Relaxed surfaces of Ba2Pd9Sb3 (C2/c)

Miller indices refer to the conventional cell with roughly a = 14.4 Å, b = 8.1 Å, c = 11.1 Å, beta = 116.5°. A slab's termination, or an adsorbate's site, needn't be the most stable one. Unless it was free, the lattice is the bulk crystal's, which may come from another functional.

A (10-1) slab (8 Ba, 36 Pd and 12 Sb atoms), relaxed in r2SCAN:
56
Lattice="8.0802 0 0 0 13.5584 0 0 0 24.6124" pbc="T T F"
Ba 3.386 4.252 7.671
Ba 0.654 11.031 7.671
Pd 4.713 0.555 8.224
Sb 1.997 0.768 8.153
Pd 7.408 7.335 8.224
Sb 2.043 7.548 8.153
Pd 7.466 0.177 8.752
Pd 6.487 4.787 8.797
Pd 4.655 6.956 8.752
Pd 5.633 11.567 8.797
Pd 0.653 2.865 9.218
Pd 3.387 9.644 9.218
Sb 6.087 2.348 9.621
Sb 6.033 9.127 9.621
Pd 0.917 5.775 9.804
Pd 3.123 12.554 9.804
Pd 3.378 2.23 9.975
Pd 0.662 9.009 9.975
Pd 4.64 4.638 10.843
Pd 6.577 6.715 10.84
Pd 7.48 11.417 10.843
Pd 5.544 13.494 10.84
Pd 7.367 3.994 11.44
Sb 2.06 4.051 11.381
Sb 1.981 10.831 11.381
Pd 4.753 10.774 11.44
Ba 0.728 0.706 11.591
Ba 3.312 7.485 11.591
Ba 4.768 2.205 13.022
Ba 7.352 8.984 13.022
Sb 6.021 5.638 13.231
Pd 0.713 5.695 13.172
Sb 6.1 12.417 13.231
Pd 3.327 12.474 13.172
Pd 1.504 2.975 13.772
Pd 3.44 5.052 13.769
Pd 2.537 9.754 13.772
Pd 0.6 11.831 13.769
Pd 7.418 0.681 14.637
Pd 4.702 7.46 14.637
Pd 7.163 3.915 14.808
Pd 4.957 10.694 14.808
Sb 2.047 0.562 14.991
Sb 1.993 7.342 14.991
Pd 4.693 0.046 15.395
Pd 7.427 6.825 15.395
Pd 1.593 4.902 15.816
Pd 2.447 11.682 15.816
Pd 3.425 2.733 15.86
Pd 0.615 9.513 15.86
Pd 0.673 2.355 16.388
Pd 3.368 9.134 16.388
Sb 6.037 2.142 16.459
Sb 6.083 8.921 16.459
Ba 4.694 5.438 16.941
Ba 7.426 12.217 16.941

A (001) slab (8 Ba, 36 Pd and 12 Sb atoms), relaxed in r2SCAN with the first 28 atoms held:
56
Lattice="8.0802 0 0 -4.0401 7.1136 0 0 0 33.8958" pbc="T T F"
Pd 0.636 3.788 12.864
Pd 4.714 1.398 12.98
Pd 3.363 3.792 13.479
Sb 2.02 1.436 13.566
Sb -1.985 3.805 13.551
Sb 1.985 6.18 13.582
Pd -3.363 6.194 13.653
Pd -0.674 1.475 14.153
Pd -0.636 6.198 14.269
Ba 0.737 3.799 16.028
Pd -2.522 4.807 16.038
Pd 3.087 6.241 16.048
Pd 1.518 0.562 16.059
Ba 4.777 1.57 16.068
Pd -0.636 6.285 17.828
Pd 3.366 3.894 17.943
Pd -3.363 6.289 18.443
Sb 2.055 1.563 18.546
Sb -2.02 3.933 18.53
Sb 1.985 6.302 18.515
Pd -0.677 1.576 18.617
Pd 0.674 3.971 19.117
Pd 4.676 1.581 19.233
Pd 6.562 0.19 21.001
Pd 0.953 1.624 21.012
Pd -1.518 3.058 21.023
Ba 3.303 4.067 21.032
Ba -0.737 6.295 20.992
Pd -0.695 1.535 8.094
Pd -0.584 6.182 8.102
Sb 2.025 1.444 8.524
Sb -2.004 3.855 8.626
Pd -3.336 6.248 8.636
Sb 2.046 6.215 8.623
Pd 3.374 3.829 8.764
Pd 4.71 1.435 9.052
Pd 0.666 3.811 9.135
Pd 2.518 2.335 11.037
Ba -0.654 1.314 11.075
Pd 5.004 3.654 11.082
Pd 2.457 5.19 11.086
Ba -0.802 6.187 11.095
Pd 4.671 1.621 22.916
Pd -3.399 6.333 23.049
Pd 0.646 4.04 23.192
Sb 2.061 1.542 23.432
Sb 1.995 6.423 23.44
Sb -2.14 4.001 23.455
Pd -0.682 1.64 23.553
Pd 3.356 3.957 24.223
Pd -0.713 6.404 24.21
Pd 1.315 2.581 25.65
Pd -0.964 4.03 25.726
Pd 1.453 5.362 25.727
Ba 4.748 1.659 26.081
Ba -3.419 6.426 26.132

A (110) slab (16 Ba, 72 Pd and 24 Sb atoms), relaxed in r2SCAN:
112
Lattice="10.9261 0 0 -5.1769 15.3183 0 0 0 29.4379" pbc="T T F"
Sb 1.143 3.899 8.069
Ba 0.159 7.367 8.364
Ba 3.046 14.823 8.419
Pd -0.483 1.83 8.499
Pd 2.337 9.539 8.454
Pd 7.828 2.738 9.09
Sb 7.81 5.661 9.061
Pd -0.238 10.572 9.118
Sb -0.189 13.3 9.105
Ba 4.698 3.834 9.295
Pd 5.404 0.678 9.37
Pd -2.725 8.4 9.36
Ba -3.488 11.552 9.424
Pd -0.878 4.402 9.616
Pd 2.103 12.081 9.569
Sb 3.447 7.605 9.985
Sb -4.647 15.205 10.127
Pd 1.554 2.432 10.234
Pd 2.111 5.235 10.208
Pd 4.158 10.267 10.321
Pd 4.732 12.957 10.362
Pd 5.99 6.938 10.472
Pd -2.059 14.537 10.507
Pd 1.531 9.441 11.008
Pd 9.634 1.714 11.071
Sb 6.937 1.63 11.334
Pd -1.998 6.688 11.33
Sb -1.15 9.318 11.307
Pd 7.711 4.231 11.407
Pd 0.936 14.33 11.402
Pd -0.455 11.961 11.48
Pd 4.336 1.455 11.932
Pd 7.182 9.135 11.939
Pd -0.08 3.944 12.154
Pd 4.103 5.657 12.196
Pd 2.686 11.736 12.165
Pd -4.004 13.332 12.252
Sb 2.584 3.426 12.436
Pd 4.419 8.432 12.394
Pd 1.563 0.794 12.463
Sb 5.405 11.088 12.466
Ba 1.221 6.892 12.823
Ba 4.072 14.559 12.982
Pd 6.653 6.635 13.18
Pd -1.411 14.304 13.233
Pd 8.436 2.447 13.497
Pd 0.443 10.134 13.463
Sb 8.956 5.181 13.61
Pd -1.664 7.969 13.746
Sb 0.841 12.879 13.703
Pd 6.306 0.34 13.833
Ba 5.694 3.639 14.223
Ba -2.351 11.254 14.214
Pd 3.188 1.585 14.614
Pd 5.99 9.257 14.594
Sb 4.421 6.981 14.691
Sb -3.623 14.619 14.747
Pd 2.787 4.697 14.824
Pd 5.735 12.343 14.844
Ba 0.281 2.642 15.215
Ba 3.15 10.346 15.224
Pd -0.331 5.942 15.605
Sb -0.042 8.721 15.735
Pd 2.463 13.631 15.692
Sb 7.945 1.101 15.828
Pd 8.466 3.835 15.941
Pd 0.356 11.466 15.975
Pd 2.21 7.296 16.205
Pd 5.072 14.965 16.258
Ba 7.653 7.041 16.456
Ba -0.422 14.708 16.615
Sb 3.392 2.856 17.002
Pd 4.413 5.488 16.975
Sb 6.32 10.512 16.971
Pd -3.621 13.168 17.044
Pd 1.872 0.625 17.242
Pd 4.802 8.268 17.186
Pd 6.055 2.338 17.284
Pd -1.887 9.864 17.273
Pd 1.64 4.826 17.506
Pd 4.542 12.465 17.498
Pd 9.191 2.051 18.031
Pd -0.138 7.27 18.036
Pd 1.254 9.639 17.958
Sb -0.962 4.652 18.104
Sb 1.949 12.282 18.13
Pd 2.797 14.912 18.108
Pd 7.268 4.568 18.367
Pd -0.732 12.16 18.43
Pd 2.858 7.064 18.931
Pd 5.735 14.662 18.966
Pd 6.992 8.643 19.076
Pd -3.359 11.333 19.117
Pd 3.865 1.046 19.23
Pd 4.421 3.85 19.204
Sb 5.446 6.395 19.311
Sb -2.648 13.995 19.453
Pd 6.854 1.88 19.822
Pd -1.304 9.519 19.869
Ba 4.287 10.048 20.014
Ba 1.278 2.448 20.143
Pd 0.571 5.604 20.068
Pd 3.524 13.2 20.078
Pd 9.074 3.543 20.348
Sb 0.988 8.3 20.333
Pd 1.037 11.028 20.319
Sb 9.091 0.621 20.377
Pd 6.459 4.451 20.939
Ba -2.247 6.777 21.019
Pd -1.539 12.061 20.984
Ba 0.639 14.233 21.074
Sb 4.833 2.383 21.368
